Relaxed surfaces of CaZnTeS (R3m)

Miller indices refer to the conventional cell with roughly a = 4.4 Å, c = 21.4 Å. A slab's termination, or an adsorbate's site, needn't be the most stable one. Unless it was free, the lattice is the bulk crystal's, which may come from another functional.

A (10-14) slab (5 Ca, 5 S, 5 Te and 5 Zn atoms), relaxed in r2SCAN with the first 10 atoms held:
20
Lattice="4.4172 0 0 0 8.7885 0 0 0 30.3505" pbc="T T F"
S 2.209 8.711 11.984
Te 2.209 4.029 12.19
Ca 0 0 13.495
Zn 0 4.05 13.741
S 0 2.143 15.1
Te 0 6.249 15.305
Ca 2.209 2.221 16.61
Zn 2.209 6.27 16.856
S 2.209 4.363 18.215
Te 2.209 8.469 18.42
S 0 6.552 8.797
Zn 0 8.673 8.779
Te 0 2.277 9.119
Ca 2.209 6.468 10.357
Zn 2.209 1.878 10.679
Ca 0 4.476 19.89
Zn 0 8.563 19.858
S 0 6.764 21.417
Te 0 1.799 21.559
Ca 2.209 8.368 21.936

A (11-20) slab (7 Ca, 7 S, 7 Te and 7 Zn atoms), relaxed in r2SCAN:
28
Lattice="7.5977 0 0 -2.5682 7.207 0 0 0 28.2717" pbc="T T F"
S -0.003 2.689 7.408
Ca 0.014 0.065 7.54
Te 2.142 6.213 7.498
Zn 1.884 3.711 8.074
Ca 6.315 3.552 9.599
S -1.328 6.248 9.657
Zn 0.909 7.001 9.718
Te 3.415 2.506 9.816
S -0.126 2.659 11.878
Ca -2.53 7.178 11.888
Zn 2.081 3.442 11.972
Te 2.11 6.131 11.96
Te 3.35 2.51 14.136
Ca 6.302 3.552 14.136
S -1.398 6.238 14.136
Zn 0.81 7.019 14.136
Zn 2.081 3.442 16.3
Te 2.11 6.131 16.312
S -0.126 2.659 16.393
Ca -2.53 7.178 16.384
Te 3.415 2.506 18.456
S -1.328 6.248 18.614
Zn 0.909 7.001 18.554
Ca 6.315 3.552 18.673
Zn 1.884 3.711 20.198
Ca 0.014 0.065 20.732
Te 2.142 6.213 20.774
S -0.003 2.689 20.864

A (01-18) slab (7 Ca, 7 S, 7 Te and 7 Zn atoms), relaxed in r2SCAN with the first 12 atoms held:
28
Lattice="4.4172 0 0 0 12.4614 0 0 0 28.5587" pbc="T T F"
Zn 2.209 2.726 11.914
Te 0 4.277 11.904
S 0 10.711 12.194
Ca 2.209 9.2 12.26
Te 2.209 1.145 14.101
Zn 0 12.056 14.111
S 2.209 7.579 14.391
Ca 0 6.068 14.458
Zn 2.209 8.924 16.308
Te 0 10.475 16.298
S 0 4.447 16.588
Ca 2.209 2.937 16.655
Te 0 10.467 7.487
S 0 4.71 7.628
Zn 2.209 9.311 8.164
Ca 2.209 3.667 8.547
Zn 0 5.893 9.542
Te 2.209 7.322 9.853
S 2.209 1.384 10
Ca 0 12.313 9.984
Zn 0 5.812 18.484
Te 2.209 7.325 18.453
S 2.209 1.371 18.894
Ca 0 12.209 18.976
Zn 2.209 3.219 20.223
Te 0 4.477 20.822
Ca 2.209 9.14 20.904
S 0 10.507 21.013

A (11-23) slab (7 Ca, 7 S, 7 Te and 7 Zn atoms), relaxed in r2SCAN with the first 12 atoms held:
28
Lattice="7.5977 0 0 1.2841 7.5424 0 0 0 28.8731" pbc="T T F"
Ca 6.314 0.219 11.731
S 7.508 2.602 11.971
Zn 2.116 2.227 12.661
Te 3.376 4.599 12.921
Ca 6.314 4.099 13.841
S 7.508 6.483 14.081
Zn 2.116 6.107 14.772
Te 2.092 0.937 15.032
Ca 5.03 0.437 15.952
S 6.224 2.821 16.191
Zn 0.832 2.445 16.882
Te 2.092 4.818 17.142
S 1.215 2.414 7.648
Ca 2.876 7.389 8.152
Te 4.619 4.709 8.564
Zn 3.089 2.678 8.835
Ca 7.471 3.83 9.538
S 1.147 6.235 9.787
Te 3.375 0.774 10.678
Zn 3.281 5.754 10.676
S 6.115 6.535 18.099
Ca 4.927 4.1 18.248
Zn 8.37 6.37 18.928
Te 1.013 1.097 19.187
Ca 4.33 0.063 20.469
S 4.979 2.608 20.456
Zn 7.201 2.99 20.456
Te 7.938 5.335 21.276
